Relaxed crystal structures

Ca10AlTi8TaSi10O50 (P-1), relaxed in r2SCAN:
{"group": "P-1", "cell": {"a": 6.573, "b": 7.039, "c": 21.96, "alpha": 86.77, "beta": 81.6, "gamma": 66.21}, "sites": [["Ca", "2i", 0.0638, 0.2309, 0.8685], ["Ca", "2i", 0.1376, 0.7539, 0.732], ["Ca", "2i", 0.2658, 0.25, 0.4681], ["Ca", "2i", 0.3325, 0.7454, 0.3318], ["Ca", "2i", 0.4754, 0.2307, 0.068], ["Al", "1a", 0, 0, 0], ["Ti", "2i", 0.2009, 0.0015, 0.6], ["Ti", "2i", 0.2006, 0.5015, 0.6002], ["Ti", "2i", 0.398, 0.4944, 0.1988], ["Ti", "2i", 0.398, 0.9939, 0.2006], ["Ta", "1c", 0, 0.5, 0], ["Si", "2i", 0.0672, 0.7547, 0.8727], ["Si", "2i", 0.1381, 0.2515, 0.7278], ["Si", "2i", 0.2636, 0.7497, 0.4724], ["Si", "2i", 0.3342, 0.2483, 0.3274], ["Si", "2i", 0.455, 0.7544, 0.072], ["O", "2i", 0.0131, 0.2442, 0.9725], ["O", "2i", 0.0546, 0.3834, 0.0857], ["O", "2i", 0.0571, 0.1193, 0.6849], ["O", "2i", 0.0698, 0.592, 0.2248], ["O", "2i", 0.0962, 0.0832, 0.1732], ["O", "2i", 0.1011, 0.9091, 0.4258], ["O", "2i", 0.1265, 0.4091, 0.3741], ["O", "2i", 0.1446, 0.883, 0.9171], ["O", "2i", 0.1412, 0.6173, 0.5151], ["O", "2i", 0.1876, 0.7512, 0.6282], ["O", "2i", 0.2153, 0.2507, 0.572], ["O", "2i", 0.2594, 0.3855, 0.6855], ["O", "2i", 0.2527, 0.1154, 0.2849], ["O", "2i", 0.2746, 0.5964, 0.8257], ["O", "2i", 0.294, 0.9146, 0.0265], ["O", "2i", 0.3017, 0.0877, 0.7735], ["O", "2i", 0.3327, 0.4049, 0.975], ["O", "2i", 0.3439, 0.8834, 0.5149], ["O", "2i", 0.3419, 0.6144, 0.1145], ["O", "2i", 0.3863, 0.7471, 0.2279], ["O", "2i", 0.4089, 0.2479, 0.1716], ["O", "2i", 0.4555, 0.3815, 0.2847], ["O", "2i", 0.4563, 0.1196, 0.8849], ["O", "2i", 0.4717, 0.5888, 0.4259], ["O", "2i", 0.4973, 0.0887, 0.3738]]}

BaTm2Se4 (Pnma), relaxed in r2SCAN:
{"group": "Pnma", "cell": {"a": 12.717, "b": 4.139, "c": 14.983}, "sites": [["Ba", "4c", 0.2399, 0.25, 0.1653], ["Tm", "4c", 0.0621, 0.25, 0.391], ["Tm", "4c", 0.08, 0.25, 0.9007], ["Se", "4c", 0.0851, 0.25, 0.5758], ["Se", "4c", 0.2947, 0.25, 0.8412], ["Se", "4c", 0.3765, 0.25, 0.5251], ["Se", "4c", 0.4745, 0.25, 0.2835]]}

CuGaSeS (Cc), relaxed in r2SCAN:
{"group": "Cc", "cell": {"a": 7.726, "b": 7.726, "c": 6.615, "beta": 125.34}, "sites": [["Cu", "4a", 0.012, 0.1403, 0], ["Ga", "4a", 0.4918, 0.1194, -0.0007], ["S", "4a", 0.373, 0.1236, 0.2491], ["Se", "4a", 0.8753, 0.1216, 0.2498]]}
